Relaxed surfaces of Ge4Se9 (Pca21)

Miller indices refer to the conventional cell with roughly a = 17.8 Å, b = 7.0 Å, c = 12.1 Å. A slab's termination, or an adsorbate's site, needn't be the most stable one. Unless it was free, the lattice is the bulk crystal's, which may come from another functional.

A (010) slab with H added as an adsorbate (32 Ge, 1 H and 72 Se atoms, net moment 1 μB), relaxed in RPBE with the first 78 atoms held:
105
Lattice="12.2461 0 0 0 17.894 0 0 0 27.4022" pbc="T T F"
Se 11.188 2.914 5.417
Se 5.065 6.033 5.417
Se 11.36 9.924 5.481
Se 5.237 16.917 5.481
Se 7.225 9.891 6.427
Se 6.755 13.374 6.376
Se 0.632 13.467 6.376
Se 1.102 16.95 6.427
Ge 11.965 0.996 6.801
Ge 5.842 7.951 6.801
Se 3.618 10.87 6.767
Ge 11.421 11.672 6.796
Ge 5.297 15.169 6.796
Se 9.741 15.971 6.767
Ge 11.708 3.866 7.575
Ge 5.585 5.081 7.575
Ge 5.78 11.489 7.571
Ge 11.903 15.352 7.571
Se 5.862 2.708 7.713
Se 11.985 6.239 7.713
Se 9.928 0.169 7.896
Se 3.805 8.778 7.896
Se 1.237 2.325 8.101
Se 7.36 6.622 8.101
Se 9.95 12.058 8.634
Se 3.827 14.783 8.634
Se 9.906 3.103 9.111
Se 3.783 5.844 9.111
Se 5.787 11.515 10.086
Se 11.91 15.326 10.086
Ge 6.086 2.585 10.164
Ge 12.209 6.362 10.164
Se 10.172 9.105 10.165
Se 4.048 17.736 10.165
Ge 11.435 13.007 10.335
Ge 5.312 13.834 10.335
Se 1.146 11.645 10.421
Se 7.269 15.196 10.421
Se 7.744 0.933 10.707
Se 1.621 8.014 10.707
Se 1.022 4.331 10.853
Se 7.145 4.616 10.853
Ge 11.316 2.994 11.047
Ge 5.193 5.953 11.047
Ge 0.007 9.699 11.237
Ge 6.13 17.142 11.237
Se 12.038 0.737 11.268
Se 4.05 1.962 11.285
Se 10.173 6.985 11.285
Se 5.915 8.21 11.268
Se 9.876 12.813 12.153
Se 3.753 14.028 12.153
Se 9.876 3.866 12.749
Se 3.753 5.081 12.749
Se 12.038 9.684 13.634
Se 4.05 10.909 13.618
Se 10.173 15.932 13.618
Se 5.915 17.157 13.634
Ge 0.007 0.752 13.665
Ge 6.13 8.195 13.665
Ge 11.316 11.941 13.855
Ge 5.193 14.9 13.855
Se 1.022 13.278 14.049
Se 7.145 13.563 14.049
Se 7.744 9.88 14.195
Se 1.621 16.961 14.195
Se 1.146 2.698 14.481
Se 7.269 6.249 14.481
Ge 11.435 4.06 14.567
Ge 5.312 4.887 14.567
Se 10.172 0.158 14.737
Se 4.048 8.789 14.737
Ge 6.086 11.532 14.738
Ge 12.209 15.309 14.738
Se 5.787 2.568 14.816
Se 11.91 6.379 14.816
Se 9.906 12.05 15.791
Se 3.783 14.791 15.791
Se 9.917 3.13 16.258
Se 3.894 5.83 16.329
Se 1.228 11.258 16.809
Se 9.919 9.097 17.004
Se 3.815 17.458 17.011
Se 7.324 15.523 17.099
Se 5.83 11.588 17.178
Se 11.987 15.181 17.189
Ge 11.888 6.397 17.332
Ge 11.703 12.806 17.329
Ge 5.536 13.941 17.373
Ge 6.086 2.232 17.529
Se 3.543 1.882 17.885
Ge 11.342 2.741 18.125
Se 9.718 7.004 18.124
Ge 11.951 9.929 18.104
Ge 5.392 6.101 18.178
Se 0.609 4.497 18.521
Se 1.084 7.988 18.491
Ge 5.706 16.71 18.452
Se 6.63 4.25 18.904
H 3.671 1.57 19.336
Se 11.223 1.003 19.45
Se 5.429 7.942 19.376
Se 11.173 11.853 19.484
Se 4.788 14.706 19.527
Se 6.643 0.637 19.589

A (010) slab (32 Ge and 72 Se atoms), relaxed in RPBE with the first 78 atoms held:
104
Lattice="12.2461 0 0 0 17.894 0 0 0 27.4022" pbc="T T F"
Se 11.188 2.914 5.417
Se 5.065 6.033 5.417
Se 11.36 9.924 5.481
Se 5.237 16.917 5.481
Se 7.225 9.891 6.427
Se 6.755 13.374 6.376
Se 0.632 13.467 6.376
Se 1.102 16.95 6.427
Ge 11.965 0.996 6.801
Ge 5.842 7.951 6.801
Se 3.618 10.87 6.767
Ge 11.421 11.672 6.796
Ge 5.297 15.169 6.796
Se 9.741 15.971 6.767
Ge 11.708 3.866 7.575
Ge 5.585 5.081 7.575
Ge 5.78 11.489 7.571
Ge 11.903 15.352 7.571
Se 5.862 2.708 7.713
Se 11.985 6.239 7.713
Se 9.928 0.169 7.896
Se 3.805 8.778 7.896
Se 1.237 2.325 8.101
Se 7.36 6.622 8.101
Se 9.95 12.058 8.634
Se 3.827 14.783 8.634
Se 9.906 3.103 9.111
Se 3.783 5.844 9.111
Se 5.787 11.515 10.086
Se 11.91 15.326 10.086
Ge 6.086 2.585 10.164
Ge 12.209 6.362 10.164
Se 10.172 9.105 10.165
Se 4.048 17.736 10.165
Ge 11.435 13.007 10.335
Ge 5.312 13.834 10.335
Se 1.146 11.645 10.421
Se 7.269 15.196 10.421
Se 7.744 0.933 10.707
Se 1.621 8.014 10.707
Se 1.022 4.331 10.853
Se 7.145 4.616 10.853
Ge 11.316 2.994 11.047
Ge 5.193 5.953 11.047
Ge 0.007 9.699 11.237
Ge 6.13 17.142 11.237
Se 12.038 0.737 11.268
Se 4.05 1.962 11.285
Se 10.173 6.985 11.285
Se 5.915 8.21 11.268
Se 9.876 12.813 12.153
Se 3.753 14.028 12.153
Se 9.876 3.866 12.749
Se 3.753 5.081 12.749
Se 12.038 9.684 13.634
Se 4.05 10.909 13.618
Se 10.173 15.932 13.618
Se 5.915 17.157 13.634
Ge 0.007 0.752 13.665
Ge 6.13 8.195 13.665
Ge 11.316 11.941 13.855
Ge 5.193 14.9 13.855
Se 1.022 13.278 14.049
Se 7.145 13.563 14.049
Se 7.744 9.88 14.195
Se 1.621 16.961 14.195
Se 1.146 2.698 14.481
Se 7.269 6.249 14.481
Ge 11.435 4.06 14.567
Ge 5.312 4.887 14.567
Se 10.172 0.158 14.737
Se 4.048 8.789 14.737
Ge 6.086 11.532 14.738
Ge 12.209 15.309 14.738
Se 5.787 2.568 14.816
Se 11.91 6.379 14.816
Se 9.906 12.05 15.791
Se 3.783 14.791 15.791
Se 9.945 3.12 16.27
Se 3.82 5.832 16.265
Se 1.233 11.271 16.807
Se 7.35 15.579 16.804
Se 9.923 9.113 17.006
Se 3.792 17.739 17.011
Se 5.869 11.661 17.19
Se 11.988 15.185 17.189
Ge 5.766 2.549 17.334
Ge 11.897 6.405 17.333
Ge 11.704 12.813 17.33
Ge 5.581 14.033 17.332
Se 3.602 1.937 18.134
Ge 11.42 2.727 18.103
Ge 5.275 6.217 18.115
Se 9.734 7.021 18.135
Ge 11.958 9.942 18.105
Ge 5.83 16.907 18.104
Se 7.206 0.955 18.492
Se 6.748 4.433 18.526
Se 0.631 4.523 18.524
Se 1.094 8.002 18.482
Se 11.375 0.97 19.405
Se 5.188 7.952 19.447
Se 11.178 11.861 19.486
Se 5.055 14.988 19.487

A (010) slab (32 Ge and 72 Se atoms), relaxed in r2SCAN+rVV10 with the first 48 atoms held:
104
Lattice="12.094 0 0 0 17.8417 0 0 0 27.2026" pbc="T T F"
Se 5.819 11.536 11.204
Se 11.866 15.227 11.204
Ge 6.026 2.587 11.347
Ge 12.073 6.333 11.347
Se 10.055 9.068 11.289
Se 4.008 17.695 11.289
Ge 11.299 12.954 11.436
Ge 5.252 13.808 11.436
Se 1.118 11.579 11.525
Se 7.165 15.184 11.525
Se 7.643 0.937 11.893
Se 1.596 7.984 11.893
Se 0.985 4.339 12.109
Se 7.032 4.582 12.109
Ge 11.15 3.016 12.266
Ge 5.103 5.904 12.266
Se 3.988 1.95 12.396
Se 10.035 6.97 12.396
Ge 0.003 9.667 12.37
Ge 6.05 17.096 12.37
Se 11.847 0.778 12.467
Se 5.8 8.142 12.467
Se 9.748 12.77 13.223
Se 3.701 13.993 13.223
Se 9.748 3.849 13.98
Se 3.701 5.072 13.98
Se 11.847 9.699 14.736
Se 5.8 17.063 14.736
Ge 0.003 0.746 14.833
Ge 6.05 8.175 14.833
Se 3.988 10.871 14.806
Se 10.035 15.891 14.806
Ge 11.15 11.937 14.936
Ge 5.103 14.825 14.936
Se 0.985 13.26 15.093
Se 7.032 13.503 15.093
Se 7.643 9.858 15.31
Se 1.596 16.904 15.31
Se 1.118 2.658 15.678
Se 7.165 6.263 15.678
Ge 11.299 4.033 15.766
Ge 5.252 4.887 15.766
Se 10.055 0.147 15.914
Se 4.008 8.774 15.914
Ge 6.026 11.508 15.855
Ge 12.073 15.254 15.855
Se 5.819 2.615 15.999
Se 11.866 6.306 15.999
Se 11.243 2.755 6.795
Se 5.196 6.166 6.795
Se 0.227 9.554 7.631
Se 6.274 17.208 7.631
Se 0.839 13.395 7.715
Se 6.886 13.367 7.715
Se 7.281 9.903 7.781
Se 1.234 16.859 7.781
Se 3.671 10.872 8.078
Se 9.718 15.891 8.078
Ge 11.964 0.906 8.207
Ge 5.917 8.015 8.207
Ge 11.813 11.492 8.435
Ge 5.766 15.27 8.435
Ge 5.824 11.515 8.782
Ge 11.871 15.247 8.782
Se 5.959 2.8 8.941
Ge 11.713 3.781 8.887
Ge 5.666 5.14 8.887
Se 12.006 6.121 8.941
Se 9.95 0.079 9.252
Se 3.903 8.842 9.252
Se 1.313 2.237 9.528
Se 7.36 6.684 9.528
Se 9.918 12.053 9.71
Se 3.871 14.71 9.71
Se 9.837 3.219 10.308
Se 3.79 5.702 10.308
Se 9.837 12.14 16.895
Se 3.79 14.622 16.895
Se 9.918 3.132 17.492
Se 3.871 5.789 17.492
Se 1.313 11.158 17.675
Se 7.36 15.605 17.675
Se 9.95 9 17.95
Se 3.903 17.763 17.95
Se 5.959 11.721 18.262
Ge 11.713 12.701 18.316
Ge 5.666 14.061 18.316
Se 12.006 15.042 18.262
Ge 5.824 2.594 18.42
Ge 11.871 6.327 18.42
Ge 11.813 2.572 18.768
Ge 5.766 6.349 18.768
Ge 11.964 9.826 18.996
Ge 5.917 16.936 18.996
Se 3.671 1.951 19.125
Se 9.718 6.97 19.125
Se 7.281 0.982 19.422
Se 1.234 7.939 19.422
Se 6.886 4.447 19.488
Se 0.839 4.474 19.488
Se 0.227 0.634 19.572
Se 6.274 8.287 19.572
Se 11.243 11.676 20.407
Se 5.196 15.086 20.407

A (010) slab (32 Ge and 72 Se atoms), relaxed in r2SCAN+rVV10 with the first 52 atoms held:
104
Lattice="12.094 0 0 0 17.8417 0 0 0 27.2026" pbc="T T F"
Se 11.243 2.755 5.545
Se 5.196 6.166 5.545
Se 0.227 9.554 6.381
Se 6.274 17.208 6.381
Se 7.281 9.903 6.531
Se 0.839 13.395 6.465
Se 6.886 13.367 6.465
Se 1.234 16.859 6.531
Se 3.671 10.872 6.828
Se 9.718 15.891 6.828
Ge 11.964 0.906 6.957
Ge 5.917 8.015 6.957
Ge 11.813 11.492 7.185
Ge 5.766 15.27 7.185
Ge 5.824 11.515 7.532
Ge 11.871 15.247 7.532
Ge 11.713 3.781 7.637
Ge 5.666 5.14 7.637
Se 5.959 2.8 7.691
Se 12.006 6.121 7.691
Se 9.95 0.079 8.002
Se 3.903 8.842 8.002
Se 1.313 2.237 8.278
Se 7.36 6.684 8.278
Se 9.918 12.053 8.46
Se 3.871 14.71 8.46
Se 9.837 3.219 9.058
Se 3.79 5.702 9.058
Se 10.055 9.068 10.039
Se 5.819 11.536 9.954
Se 11.866 15.227 9.954
Se 4.008 17.695 10.039
Ge 6.026 2.587 10.097
Ge 12.073 6.333 10.097
Ge 11.299 12.954 10.186
Ge 5.252 13.808 10.186
Se 1.118 11.579 10.275
Se 7.165 15.184 10.275
Se 7.643 0.937 10.643
Se 1.596 7.984 10.643
Se 0.985 4.339 10.859
Se 7.032 4.582 10.859
Ge 11.15 3.016 11.016
Ge 5.103 5.904 11.016
Se 3.988 1.95 11.146
Se 10.035 6.97 11.146
Ge 0.003 9.667 11.12
Ge 6.05 17.096 11.12
Se 11.847 0.778 11.217
Se 5.8 8.142 11.217
Se 9.748 12.77 11.973
Se 3.701 13.993 11.973
Se 9.783 3.906 12.744
Se 3.736 5.014 12.744
Se 11.858 9.707 13.457
Se 5.811 17.055 13.457
Ge 12.058 0.71 13.598
Ge 6.011 8.211 13.598
Se 4.007 10.881 13.648
Se 0.973 13.348 13.621
Se 7.02 13.415 13.621
Se 10.054 15.882 13.648
Ge 11.164 11.952 13.68
Ge 5.117 14.811 13.68
Se 7.635 9.853 14.104
Se 1.588 16.91 14.104
Se 1.109 2.633 14.47
Ge 11.334 4.102 14.522
Ge 5.287 4.819 14.522
Se 7.156 6.288 14.47
Se 10.029 0.155 14.71
Se 3.982 8.766 14.71
Ge 6.061 11.533 14.663
Ge 0.014 15.23 14.663
Se 6.263 2.696 14.864
Se 0.216 6.225 14.864
Se 9.892 12.181 15.653
Se 3.845 14.581 15.653
Se 10.011 3.212 16.284
Se 3.964 5.709 16.284
Se 1.392 11.143 16.33
Se 7.439 15.62 16.33
Se 10.099 8.952 16.647
Se 4.052 17.811 16.647
Se 6.103 11.784 17.049
Se 0.056 14.978 17.049
Ge 11.803 12.652 17.055
Ge 5.756 14.111 17.055
Ge 6.01 2.649 17.254
Ge 12.057 6.271 17.254
Ge 12.01 2.543 17.368
Ge 5.963 6.378 17.368
Ge 0.006 9.784 17.697
Ge 6.053 16.979 17.697
Se 3.813 1.998 17.812
Se 9.86 6.923 17.812
Se 0.389 0.585 18.166
Se 7.424 0.987 18.226
Se 1.377 7.934 18.226
Se 6.436 8.336 18.166
Se 0.934 4.402 18.353
Se 6.981 4.518 18.353
Se 11.394 11.606 19.141
Se 5.347 15.156 19.141

A (010) slab with CO added as an adsorbate (1 C, 32 Ge, 1 O and 72 Se atoms), relaxed in r2SCAN+rVV10 with the first 52 atoms held:
106
Lattice="12.094 0 0 0 17.8417 0 0 0 27.2026" pbc="T T F"
Se 11.243 2.755 5.545
Se 5.196 6.166 5.545
Se 0.227 9.554 6.381
Se 6.274 17.208 6.381
Se 7.281 9.903 6.531
Se 0.839 13.395 6.465
Se 6.886 13.367 6.465
Se 1.234 16.859 6.531
Se 3.671 10.872 6.828
Se 9.718 15.891 6.828
Ge 11.964 0.906 6.957
Ge 5.917 8.015 6.957
Ge 11.813 11.492 7.185
Ge 5.766 15.27 7.185
Ge 5.824 11.515 7.532
Ge 11.871 15.247 7.532
Ge 11.713 3.781 7.637
Ge 5.666 5.14 7.637
Se 5.959 2.8 7.691
Se 12.006 6.121 7.691
Se 9.95 0.079 8.002
Se 3.903 8.842 8.002
Se 1.313 2.237 8.278
Se 7.36 6.684 8.278
Se 9.918 12.053 8.46
Se 3.871 14.71 8.46
Se 9.837 3.219 9.058
Se 3.79 5.702 9.058
Se 10.055 9.068 10.039
Se 5.819 11.536 9.954
Se 11.866 15.227 9.954
Se 4.008 17.695 10.039
Ge 6.026 2.587 10.097
Ge 12.073 6.333 10.097
Ge 11.299 12.954 10.186
Ge 5.252 13.808 10.186
Se 1.118 11.579 10.275
Se 7.165 15.184 10.275
Se 7.643 0.937 10.643
Se 1.596 7.984 10.643
Se 0.985 4.339 10.859
Se 7.032 4.582 10.859
Ge 11.15 3.016 11.016
Ge 5.103 5.904 11.016
Se 3.988 1.95 11.146
Se 10.035 6.97 11.146
Ge 0.003 9.667 11.12
Ge 6.05 17.096 11.12
Se 11.847 0.778 11.217
Se 5.8 8.142 11.217
Se 9.748 12.77 11.973
Se 3.701 13.993 11.973
Se 3.7 5.049 12.72
Se 9.803 3.917 12.75
Se 11.86 9.714 13.457
Se 3.988 10.861 13.539
Se 5.806 17.048 13.471
Ge 12.062 0.721 13.6
Ge 6.009 8.216 13.589
Se 0.952 13.38 13.613
Ge 11.163 11.959 13.681
Se 7.017 13.431 13.671
Ge 5.109 14.808 13.692
Se 10.018 15.915 13.722
Se 7.638 9.86 14.039
Se 1.581 16.917 14.125
Se 1.15 2.638 14.447
Ge 11.388 4.132 14.498
Ge 5.24 4.823 14.491
Se 7.139 6.281 14.468
Ge 6.026 11.505 14.594
Se 10.039 0.207 14.747
Se 3.97 8.78 14.677
Ge 12.091 15.247 14.69
Se 6.197 2.692 14.751
Se 0.289 6.245 14.825
Se 3.779 14.616 15.635
Se 9.905 12.18 15.663
Se 10.101 3.248 16.283
Se 3.991 5.726 16.286
Se 1.426 11.166 16.309
Se 10.158 8.945 16.626
Se 7.362 15.364 16.702
Se 4.118 17.734 16.756
Se 5.92 11.621 16.969
Ge 6.108 2.651 17.145
Ge 11.825 12.65 17.058
Ge 5.528 13.931 17.124
Se 0.067 14.979 17.073
Ge 0.041 6.275 17.223
Ge 6.069 6.397 17.234
Ge 0.035 2.545 17.303
Ge 0.06 9.784 17.676
Se 9.93 6.91 17.779
Ge 6.163 17.06 17.808
Se 7.669 1.02 17.893
Se 3.964 1.973 17.868
Se 0.466 0.588 18.129
Se 6.551 8.328 18.099
Se 7.076 4.524 18.22
Se 1.446 7.945 18.196
Se 1.034 4.408 18.304
Se 11.437 11.587 19.139
Se 4.761 14.349 19.302
C 5.553 16.207 19.551
O 5.528 16.713 20.617

A (010) slab with CO added as an adsorbate (1 C, 32 Ge, 1 O and 72 Se atoms), relaxed in r2SCAN+rVV10 with the first 52 atoms held:
106
Lattice="12.094 0 0 0 17.8417 0 0 0 27.2026" pbc="T T F"
Se 11.243 2.755 5.545
Se 5.196 6.166 5.545
Se 0.227 9.554 6.381
Se 6.274 17.208 6.381
Se 7.281 9.903 6.531
Se 0.839 13.395 6.465
Se 6.886 13.367 6.465
Se 1.234 16.859 6.531
Se 3.671 10.872 6.828
Se 9.718 15.891 6.828
Ge 11.964 0.906 6.957
Ge 5.917 8.015 6.957
Ge 11.813 11.492 7.185
Ge 5.766 15.27 7.185
Ge 5.824 11.515 7.532
Ge 11.871 15.247 7.532
Ge 11.713 3.781 7.637
Ge 5.666 5.14 7.637
Se 5.959 2.8 7.691
Se 12.006 6.121 7.691
Se 9.95 0.079 8.002
Se 3.903 8.842 8.002
Se 1.313 2.237 8.278
Se 7.36 6.684 8.278
Se 9.918 12.053 8.46
Se 3.871 14.71 8.46
Se 9.837 3.219 9.058
Se 3.79 5.702 9.058
Se 10.055 9.068 10.039
Se 5.819 11.536 9.954
Se 11.866 15.227 9.954
Se 4.008 17.695 10.039
Ge 6.026 2.587 10.097
Ge 12.073 6.333 10.097
Ge 11.299 12.954 10.186
Ge 5.252 13.808 10.186
Se 1.118 11.579 10.275
Se 7.165 15.184 10.275
Se 7.643 0.937 10.643
Se 1.596 7.984 10.643
Se 0.985 4.339 10.859
Se 7.032 4.582 10.859
Ge 11.15 3.016 11.016
Ge 5.103 5.904 11.016
Se 3.988 1.95 11.146
Se 10.035 6.97 11.146
Ge 0.003 9.667 11.12
Ge 6.05 17.096 11.12
Se 11.847 0.778 11.217
Se 5.8 8.142 11.217
Se 9.748 12.77 11.973
Se 3.701 13.993 11.973
Se 9.778 3.899 12.728
Se 3.724 5.024 12.734
Se 11.863 9.714 13.459
Se 5.82 17.048 13.458
Ge 12.061 0.715 13.591
Ge 6.004 8.213 13.6
Se 4.006 10.876 13.647
Se 0.969 13.362 13.619
Se 7.02 13.406 13.631
Ge 11.164 11.958 13.683
Ge 5.12 14.805 13.678
Se 10.056 15.913 13.714
Se 7.632 9.845 14.128
Se 1.59 16.928 14.151
Se 1.117 2.661 14.445
Ge 5.268 4.813 14.51
Se 7.146 6.285 14.486
Ge 11.279 4.114 14.558
Se 3.97 8.759 14.705
Ge 6.056 11.526 14.674
Ge 0.019 15.233 14.684
Se 10.053 0.216 14.766
Se 6.232 2.68 14.818
Se 0.173 6.228 14.857
Se 3.838 14.58 15.646
Se 9.9 12.2 15.659
Se 10.087 3.138 16.302
Se 3.969 5.699 16.283
Se 1.404 11.126 16.331
Se 7.43 15.61 16.339
Se 4.064 17.827 16.619
Se 10.128 8.905 16.669
Ge 0.222 2.269 17.069
Se 6.084 11.782 17.062
Ge 11.814 12.618 17.07
Ge 5.737 14.108 17.06
Se 0.102 14.949 17.069
Ge 6.049 2.672 17.208
Ge 0.014 6.191 17.267
Ge 6.006 6.4 17.284
Ge 0.039 9.737 17.701
Ge 6.045 16.98 17.692
Se 3.852 2.015 17.786
Se 9.913 6.88 17.835
Se 6.458 8.346 18.123
Se 7.42 0.99 18.21
Se 0.997 4.289 18.218
Se 1.415 7.895 18.213
Se 7.021 4.536 18.289
Se 5.309 15.17 19.138
Se 11.422 11.572 19.151
Se 1.621 17.323 19.747
C 1.708 0.965 20.587
O 1.771 1.977 21.141

A (010) slab with CO added as an adsorbate (1 C, 32 Ge, 1 O and 72 Se atoms), relaxed in r2SCAN+rVV10 with the first 52 atoms held:
106
Lattice="12.094 0 0 0 17.8417 0 0 0 27.2026" pbc="T T F"
Se 11.243 2.755 5.545
Se 5.196 6.166 5.545
Se 0.227 9.554 6.381
Se 6.274 17.208 6.381
Se 7.281 9.903 6.531
Se 0.839 13.395 6.465
Se 6.886 13.367 6.465
Se 1.234 16.859 6.531
Se 3.671 10.872 6.828
Se 9.718 15.891 6.828
Ge 11.964 0.906 6.957
Ge 5.917 8.015 6.957
Ge 11.813 11.492 7.185
Ge 5.766 15.27 7.185
Ge 5.824 11.515 7.532
Ge 11.871 15.247 7.532
Ge 11.713 3.781 7.637
Ge 5.666 5.14 7.637
Se 5.959 2.8 7.691
Se 12.006 6.121 7.691
Se 9.95 0.079 8.002
Se 3.903 8.842 8.002
Se 1.313 2.237 8.278
Se 7.36 6.684 8.278
Se 9.918 12.053 8.46
Se 3.871 14.71 8.46
Se 9.837 3.219 9.058
Se 3.79 5.702 9.058
Se 10.055 9.068 10.039
Se 5.819 11.536 9.954
Se 11.866 15.227 9.954
Se 4.008 17.695 10.039
Ge 6.026 2.587 10.097
Ge 12.073 6.333 10.097
Ge 11.299 12.954 10.186
Ge 5.252 13.808 10.186
Se 1.118 11.579 10.275
Se 7.165 15.184 10.275
Se 7.643 0.937 10.643
Se 1.596 7.984 10.643
Se 0.985 4.339 10.859
Se 7.032 4.582 10.859
Ge 11.15 3.016 11.016
Ge 5.103 5.904 11.016
Se 3.988 1.95 11.146
Se 10.035 6.97 11.146
Ge 0.003 9.667 11.12
Ge 6.05 17.096 11.12
Se 11.847 0.778 11.217
Se 5.8 8.142 11.217
Se 9.748 12.77 11.973
Se 3.701 13.993 11.973
Se 9.757 3.896 12.725
Se 3.766 5.01 12.77
Se 11.863 9.708 13.457
Se 5.808 17.056 13.458
Ge 12.033 0.697 13.601
Ge 6.043 8.201 13.591
Se 0.972 13.347 13.628
Se 7.023 13.415 13.61
Se 10.05 15.868 13.649
Se 4.015 10.864 13.651
Ge 11.162 11.951 13.682
Ge 5.12 14.808 13.678
Se 7.655 9.86 14.084
Se 1.576 16.913 14.115
Se 7.215 6.29 14.414
Se 1.063 2.636 14.508
Ge 11.275 4.117 14.521
Ge 5.354 4.839 14.53
Ge 6.072 11.528 14.648
Se 10.002 0.144 14.704
Se 4.021 8.756 14.724
Ge 0.01 15.224 14.675
Se 0.159 6.238 14.839
Se 6.31 2.708 14.897
Se 9.888 12.173 15.654
Se 3.851 14.565 15.65
Se 10.002 3.197 16.297
Se 3.984 5.703 16.278
Se 1.383 11.124 16.328
Se 7.447 15.601 16.331
Se 4.065 17.781 16.635
Se 10.084 8.924 16.662
Se 6.115 11.768 17.036
Ge 11.799 12.637 17.058
Ge 5.762 14.092 17.052
Se 0.054 14.965 17.06
Ge 12.079 2.504 17.234
Ge 12.059 6.25 17.238
Ge 6 2.622 17.279
Ge 5.879 6.329 17.537
Ge 12.091 9.764 17.696
Ge 6.06 16.956 17.699
Se 3.8 1.958 17.811
Se 9.866 6.894 17.826
Se 0.432 0.557 18.093
Se 7.424 0.963 18.244
Se 1.378 7.914 18.208
Se 0.967 4.369 18.277
Se 6.387 8.299 18.259
Se 6.945 4.472 18.441
Se 11.39 11.587 19.143
Se 5.352 15.133 19.14
C 1.031 2.306 21.339
O 2.156 2.34 21.28

A (010) slab (32 Ge and 72 Se atoms), relaxed in HSE06+D4 with the first 52 atoms held:
104
Lattice="12.094 0 0 0 17.8417 0 0 0 27.2026" pbc="T T F"
Se 11.243 2.755 5.545
Se 5.196 6.166 5.545
Se 0.227 9.554 6.381
Se 6.274 17.208 6.381
Se 7.281 9.903 6.531
Se 0.839 13.395 6.465
Se 6.886 13.367 6.465
Se 1.234 16.859 6.531
Se 3.671 10.872 6.828
Se 9.718 15.891 6.828
Ge 11.964 0.906 6.957
Ge 5.917 8.015 6.957
Ge 11.813 11.492 7.185
Ge 5.766 15.27 7.185
Ge 5.824 11.515 7.532
Ge 11.871 15.247 7.532
Ge 11.713 3.781 7.637
Ge 5.666 5.14 7.637
Se 5.959 2.8 7.691
Se 12.006 6.121 7.691
Se 9.95 0.079 8.002
Se 3.903 8.842 8.002
Se 1.313 2.237 8.278
Se 7.36 6.684 8.278
Se 9.918 12.053 8.46
Se 3.871 14.71 8.46
Se 9.837 3.219 9.058
Se 3.79 5.702 9.058
Se 10.055 9.068 10.039
Se 5.819 11.536 9.954
Se 11.866 15.227 9.954
Se 4.008 17.695 10.039
Ge 6.026 2.587 10.097
Ge 12.073 6.333 10.097
Ge 11.299 12.954 10.186
Ge 5.252 13.808 10.186
Se 1.118 11.579 10.275
Se 7.165 15.184 10.275
Se 7.643 0.937 10.643
Se 1.596 7.984 10.643
Se 0.985 4.339 10.859
Se 7.032 4.582 10.859
Ge 11.15 3.016 11.016
Ge 5.103 5.904 11.016
Se 3.988 1.95 11.146
Se 10.035 6.97 11.146
Ge 0.003 9.667 11.12
Ge 6.05 17.096 11.12
Se 11.847 0.778 11.217
Se 5.8 8.142 11.217
Se 9.748 12.77 11.973
Se 3.701 13.993 11.973
Se 9.77 3.908 12.712
Se 3.723 5.013 12.712
Se 11.85 9.722 13.445
Se 5.803 17.04 13.445
Ge 12.079 0.717 13.58
Ge 6.032 8.203 13.58
Se 4.032 10.848 13.627
Se 0.967 13.383 13.552
Se 7.014 13.38 13.552
Se 10.079 15.915 13.627
Ge 11.18 11.969 13.658
Ge 5.133 14.793 13.658
Se 7.653 9.839 14.08
Se 1.606 16.924 14.08
Se 1.116 2.662 14.394
Se 7.163 6.259 14.394
Ge 11.343 4.127 14.451
Ge 5.296 4.793 14.451
Ge 6.077 11.513 14.627
Ge 0.03 15.249 14.627
Se 10.059 0.175 14.69
Se 6.28 2.676 14.733
Se 0.233 6.245 14.733
Se 4.012 8.746 14.69
Se 9.908 12.213 15.616
Se 3.861 14.55 15.616
Se 10.064 3.255 16.237
Se 4.017 5.666 16.237
Se 1.41 11.189 16.222
Se 7.457 15.573 16.222
Se 10.152 8.963 16.556
Se 4.105 17.8 16.556
Se 6.129 11.778 16.999
Ge 11.825 12.663 16.99
Ge 5.778 14.099 16.99
Se 0.082 14.985 16.999
Ge 6.077 2.628 17.115
Ge 0.03 6.293 17.115
Ge 12.081 2.564 17.257
Ge 6.034 6.357 17.257
Ge 0.061 9.789 17.574
Ge 6.108 16.974 17.574
Se 3.89 1.987 17.701
Se 9.937 6.933 17.701
Se 0.476 0.604 18.033
Se 6.523 8.317 18.033
Se 7.503 0.967 18.056
Se 1.456 7.954 18.056
Se 1.029 4.433 18.193
Se 7.076 4.487 18.193
Se 11.467 11.568 19.059
Se 5.42 15.195 19.059
